Relaxed structures from a DFT study of interstitial F in amorphous In-Ga-Zn oxide (In:Ga:Zn = 3:1:1)

They can include metastable forms and reference structures, such as a clean host or a free molecule. Learned potentials proposed many of the starting structures, and made any amorphous part.

A periodic cell (FGa14In42O98Zn14, charge -1), relaxed in r2SCAN:
169
Lattice="13.0419 0 0 0 13.0419 0 0 0 13.0419" pbc="T T T"
O 3.051 4.207 0.05
O 1.723 7.048 0.247
In 7.914 12.583 0.155
In 6.877 9.629 0.376
O 9.922 12.112 0.386
In 5.02 4.476 0.781
O 4.995 6.588 0.825
O 9.056 9.442 0.77
O 7.532 4.474 0.933
In 3.344 8.252 0.919
O 11.292 1.306 1.03
O 11.323 4.546 1.015
In 12.937 6.112 0.952
O 1.358 2.34 1.118
O 5.665 2.496 1.129
O 6.306 11.549 1.082
Ga 9.473 4.839 1.34
In 1.468 11.172 1.302
In 12.456 2.873 1.71
O 3.904 0.558 1.845
O 8.091 0.984 1.82
Zn 2.317 3.965 1.915
In 6.947 6.807 1.859
Ga 7.449 2.795 1.951
O 9.153 6.551 2.067
O 3.295 10.318 2.13
In 9.926 10.739 2.088
O 6.654 8.803 2.389
Zn 2.122 1.153 2.503
O 9.28 3.356 2.502
O 0.595 4.591 2.463
In 4.802 11.769 2.456
O 0.996 12.762 2.532
In 10.064 1.183 2.705
O 4.017 4.248 2.708
O 0.106 10.329 2.732
O 12.74 7.097 2.819
O 3.183 7.485 2.825
In 4.727 2.087 3.266
O 10.863 12.28 3.278
O 8.293 11.367 3.398
O 10.432 9.238 3.496
Zn 7.451 0.179 3.643
O 11.646 2.364 3.624
O 6.648 2.75 3.646
O 6.285 5.869 3.581
Zn 9.732 7.467 3.593
O 5.583 0.143 3.836
Ga 0.09 5.658 3.888
In 12.437 8.86 3.866
In 3.532 9.208 3.911
In 4.181 5.98 3.963
In 12.84 12.036 3.976
O 2.84 1.958 4.062
In 7.139 9.781 4.181
O 5.134 10.529 4.252
Zn 10.367 3.77 4.37
O 9.041 0.812 4.635
O 11.552 5.291 4.726
In 6.696 4.321 5.001
O 1.543 5.761 5.062
O 1.967 9.681 5.209
In 9.795 11.853 5.18
O 8.723 4.034 5.348
Zn 12.417 1.967 5.397
O 3.785 7.587 5.365
O 9.574 7.344 5.509
Zn 4.998 12.123 5.456
O 4.726 4.686 5.555
O 0.388 0.254 5.651
O 12.788 7.947 5.659
O 6.764 8.385 5.688
O 11.768 11.244 5.732
O 3.132 12.41 5.764
O 0.934 2.874 5.961
O 8.465 10.459 5.959
In 2.392 1.316 6.061
In 1.794 7.707 6.056
Zn 8.714 5.76 6.226
O 10.924 2.651 6.385
Ga 1.207 4.564 6.442
In 11.396 6.645 6.416
In 9.008 1.844 6.517
Zn 5.059 8.518 6.464
Ga 2.605 10.853 6.528
O 6.387 12.799 6.529
O 4.329 2.138 6.579
Zn 8.49 8.644 6.596
O 7.067 2.498 6.971
Ga 12.842 12.114 6.999
Ga 4.219 3.928 7.125
O 7.04 5.531 7.118
O 4.226 10.227 7.169
O 9.346 12.85 7.236
Ga 5.738 1.245 7.347
Zn 7.692 11.65 7.307
O 12.796 5.237 7.423
O 10.06 5.48 7.608
O 1.105 10.936 7.581
O 2.533 4.39 7.668
O 1.731 7.339 8.056
In 11.214 3.752 8.177
O 4.684 7.72 8.237
O 2.217 1.233 8.256
O 8.383 8.046 8.415
In 7.363 3.93 8.499
O 11.457 7.768 8.523
O 12.16 12.938 8.483
In 6.561 6.925 8.649
O 9.314 2.786 8.687
O 5.207 4.154 8.665
Zn 1.697 3.002 8.867
O 6.923 10.856 8.886
O 5.36 0.813 9.087
In 0.004 6.472 9.107
In 4.953 9.887 9.145
O 12.757 2.762 9.177
In 10.2 12.526 9.178
Ga 3.059 7.547 9.341
O 9.978 10.489 9.299
In 9.723 6.58 9.4
Zn 1.321 10.234 9.392
In 3.366 0.26 9.695
Ga 11.173 9.187 9.732
Ga 12.677 1.079 9.887
O 7.865 5.635 9.868
O 3.016 9.313 9.911
O 11.376 5.276 9.966
O 8.515 0.279 10.13
In 8.159 9.561 10.111
O 6.312 8.415 10.235
O 1.9 11.846 10.218
In 6.54 12.474 10.323
Ga 8.722 2.07 10.354
O 7.059 2.959 10.391
O 2.498 3.875 10.449
O 12.795 9.604 10.406
O 4.613 11.565 10.44
In 4.723 3.419 10.533
O 1.215 7.098 10.581
O 3.867 6.583 10.699
O 9.846 8.255 10.805
O 11.269 0.352 10.907
O 1.132 1.129 10.997
O 3.814 1.697 11.354
O 9.484 3.112 11.647
In 2.277 5.665 11.733
O 7.531 10.86 11.694
In 11.281 4.323 11.84
In 7.811 4.533 11.767
O 5.696 4.851 11.801
In 5.532 7.191 11.835
Zn 3.523 10.522 11.781
Ga 1.354 12.516 11.806
In 0.482 8.475 12.039
O 6.515 0.56 12.093
F 12.348 2.518 12.083
In 1.586 2.847 12.106
O 0.363 4.792 12.317
O 9.554 5.617 12.502
O 4.776 9.125 12.67
Ga 11.403 0.015 12.766
O 2.89 12.247 12.823
O 7.398 7.535 12.852
In 9.693 7.704 12.922
O 1.914 9.707 12.86
O 12.986 12.044 12.866
In 4.685 0.806 13.01
O 11.85 7.613 12.952

A periodic cell (FGa14In42O98Zn14, charge -1), relaxed in HSE06:
169
Lattice="13.0419 0 0 0 13.0419 0 0 0 13.0419" pbc="T T T"
O 3.044 4.204 0.035
In 7.912 12.57 0.165
O 1.723 7.041 0.25
In 6.906 9.615 0.381
O 9.912 12.12 0.419
In 5.003 4.486 0.778
O 5.01 6.581 0.823
O 9.086 9.44 0.751
O 7.546 4.45 0.912
In 3.327 8.261 0.917
O 11.298 1.31 1.03
O 11.314 4.548 1.01
In 12.931 6.114 0.955
O 1.328 2.357 1.113
O 5.655 2.517 1.112
O 6.354 11.509 1.112
Ga 9.462 4.838 1.339
In 1.456 11.173 1.306
In 12.434 2.884 1.727
O 3.92 0.56 1.799
O 8.097 0.986 1.819
Ga 7.455 2.792 1.938
Zn 2.303 3.974 1.903
In 6.948 6.814 1.854
O 9.13 6.533 2.082
O 3.286 10.337 2.136
In 9.896 10.732 2.105
O 6.726 8.799 2.398
In 4.805 11.766 2.414
Zn 2.125 1.133 2.462
O 9.28 3.352 2.5
O 0.58 4.594 2.463
O 0.971 12.762 2.523
In 10.068 1.169 2.701
O 4.002 4.264 2.701
O 12.764 7.093 2.815
O 3.229 7.51 2.818
O 0.178 10.324 2.807
In 4.725 2.077 3.236
O 10.859 12.266 3.28
O 8.296 11.357 3.421
O 10.45 9.216 3.463
Zn 7.458 0.174 3.645
O 11.632 2.358 3.623
O 6.628 2.757 3.619
O 6.281 5.873 3.564
Zn 9.713 7.463 3.601
O 5.581 0.137 3.785
Ga 0.087 5.657 3.89
In 12.434 8.841 3.852
In 3.511 9.226 3.915
O 2.858 1.917 4.035
In 4.195 5.989 3.956
In 12.835 12.044 3.983
In 7.12 9.791 4.19
O 5.123 10.528 4.224
Zn 10.348 3.771 4.367
O 9.051 0.808 4.644
O 11.546 5.295 4.717
In 6.698 4.327 4.958
O 1.522 5.761 5.075
In 9.795 11.861 5.193
O 8.697 4.057 5.336
O 1.993 9.665 5.252
Zn 12.416 1.982 5.404
O 3.771 7.579 5.353
Zn 4.986 12.141 5.409
O 9.574 7.336 5.519
O 4.752 4.692 5.551
O 12.788 7.937 5.645
O 0.385 0.258 5.653
O 6.755 8.416 5.697
O 11.759 11.278 5.742
O 3.134 12.408 5.786
O 0.954 2.875 5.93
In 2.404 1.316 6.047
O 8.478 10.465 5.961
In 1.79 7.697 6.064
Zn 8.709 5.753 6.258
O 10.911 2.663 6.389
Ga 1.208 4.556 6.448
In 11.4 6.637 6.402
In 9.018 1.827 6.537
Zn 5.038 8.501 6.47
O 6.396 12.794 6.473
O 4.349 2.125 6.554
Zn 8.49 8.648 6.594
Ga 2.614 10.854 6.555
O 7.093 2.473 6.998
Ga 12.841 12.131 7.01
Ga 4.229 3.907 7.105
O 7.04 5.535 7.16
O 4.223 10.213 7.197
Ga 5.753 1.224 7.326
Zn 7.675 11.649 7.299
O 9.342 12.852 7.254
O 12.8 5.237 7.427
O 10.084 5.491 7.611
O 1.104 10.955 7.589
O 2.543 4.358 7.651
O 1.748 7.314 8.058
O 2.262 1.233 8.247
In 11.209 3.756 8.182
O 4.707 7.714 8.257
O 8.391 8.052 8.424
In 7.342 3.921 8.508
O 11.463 7.772 8.532
O 12.149 12.939 8.5
O 9.318 2.802 8.691
O 5.191 4.108 8.662
In 6.586 6.937 8.668
Zn 1.701 2.982 8.868
O 6.93 10.849 8.894
O 5.384 0.726 9.042
O 12.751 2.746 9.149
In 0 6.479 9.099
In 4.959 9.887 9.157
In 10.194 12.521 9.192
Ga 3.074 7.551 9.338
O 9.984 10.492 9.331
In 9.728 6.582 9.396
Zn 1.323 10.262 9.41
In 3.402 0.251 9.675
Ga 11.176 9.185 9.742
Ga 12.652 1.089 9.91
O 7.877 5.637 9.873
O 3.017 9.312 9.907
O 11.377 5.284 9.97
O 8.519 0.292 10.133
In 8.164 9.562 10.115
O 6.318 8.415 10.247
O 1.918 11.88 10.22
Ga 8.718 2.085 10.349
In 6.552 12.459 10.329
O 7.059 2.967 10.391
O 12.797 9.599 10.416
O 4.628 11.548 10.449
In 4.675 3.474 10.541
O 2.47 3.881 10.463
O 1.191 7.088 10.586
O 3.854 6.592 10.717
O 9.848 8.248 10.802
O 11.262 0.334 10.922
O 1.107 1.15 11.022
O 3.855 1.696 11.3
O 9.473 3.136 11.638
In 2.262 5.674 11.736
O 7.544 10.848 11.698
In 11.253 4.352 11.842
In 7.804 4.534 11.759
O 5.689 4.856 11.8
In 5.524 7.205 11.846
Zn 3.527 10.533 11.8
Ga 1.358 12.535 11.809
F 12.301 2.547 12.025
In 0.48 8.468 12.038
O 6.509 0.52 12.107
In 1.519 2.882 12.109
O 0.349 4.798 12.328
O 9.545 5.633 12.509
O 4.771 9.119 12.694
Ga 11.4 0.001 12.78
O 2.876 12.239 12.828
O 7.391 7.545 12.856
In 9.702 7.706 12.912
O 1.895 9.694 12.883
O 12.989 12.044 12.862
In 4.69 0.865 12.982
O 11.857 7.613 12.958
